Relaxed surfaces of Hf6Ti3C2N6 (P-31m)

Miller indices refer to the conventional cell with roughly a = 5.5 Å, c = 7.7 Å. A slab's termination, or an adsorbate's site, needn't be the most stable one. Unless it was free, the lattice is the bulk crystal's, which may come from another functional.

A (2-1-12) slab (10 C, 30 Hf, 30 N and 15 Ti atoms), relaxed in r2SCAN:
85
Lattice="9.4653 0 0 0 9.4774 0 0 0 24.1236" pbc="T T F"
C 4.757 1.62 7.431
C 4.757 7.857 7.431
Hf 3.143 0 7.543
N 1.489 1.587 7.548
N 1.489 7.891 7.548
Hf 3.038 3.069 7.606
N 1.473 4.739 7.576
N 7.936 4.739 7.618
Hf 3.038 6.408 7.606
Hf 6.328 0 7.687
N 7.95 1.588 7.652
Hf 6.466 3.091 7.694
Hf 6.466 6.387 7.694
N 7.95 7.889 7.652
Ti 9.458 0 7.809
Ti 9.45 3.189 7.8
Ti 9.45 6.288 7.8
N 9.392 0 9.811
Hf 1.511 1.629 9.844
Hf 4.78 1.6 9.835
C 3.161 3.144 9.787
N 6.379 3.144 9.837
N 9.389 3.147 9.801
Hf 1.563 4.739 9.798
C 3.161 6.334 9.787
N 6.379 6.333 9.837
N 9.389 6.331 9.801
Hf 1.511 7.848 9.844
Hf 4.78 7.877 9.835
N 6.386 0 9.853
Ti 7.861 1.566 9.869
Hf 4.746 4.739 9.907
Ti 7.902 4.739 9.898
Ti 7.861 7.911 9.869
Hf 9.41 0 11.956
N 7.784 1.582 12.043
N 7.784 7.896 12.043
Ti 6.29 0 12.062
C 1.557 1.573 12.062
N 4.796 1.582 12.081
Hf 3.21 3.114 12.067
Hf 9.37 3.114 12.056
Ti 6.29 3.158 12.062
N 4.806 4.739 12.073
N 7.774 4.739 12.05
Ti 6.29 6.319 12.062
Hf 3.21 6.363 12.067
Hf 9.37 6.363 12.056
C 1.557 7.904 12.062
N 4.796 7.896 12.081
Hf 3.17 0 12.168
Ti 4.678 4.739 14.225
Hf 7.834 4.739 14.217
N 3.188 0 14.312
N 6.194 0 14.271
Hf 1.604 1.629 14.279
Ti 4.719 1.566 14.254
Hf 7.8 1.6 14.289
N 3.191 3.147 14.322
N 6.201 3.144 14.286
C 9.419 3.144 14.336
Hf 1.552 4.739 14.325
N 3.191 6.331 14.322
N 6.201 6.333 14.286
C 9.419 6.334 14.336
Hf 1.604 7.848 14.279
Ti 4.719 7.911 14.254
Hf 7.8 7.877 14.289
Ti 3.122 0 16.315
Ti 3.13 3.189 16.324
Ti 3.13 6.288 16.324
Hf 6.252 0 16.437
Hf 6.114 3.091 16.43
Hf 6.114 6.387 16.43
N 4.63 1.588 16.472
Hf 0.077 3.069 16.518
N 1.642 4.739 16.547
N 4.644 4.739 16.505
Hf 0.077 6.408 16.518
N 4.63 7.889 16.472
Hf 9.437 0 16.581
N 1.626 1.587 16.575
N 1.626 7.891 16.575
C 7.823 1.62 16.693
C 7.823 7.857 16.693
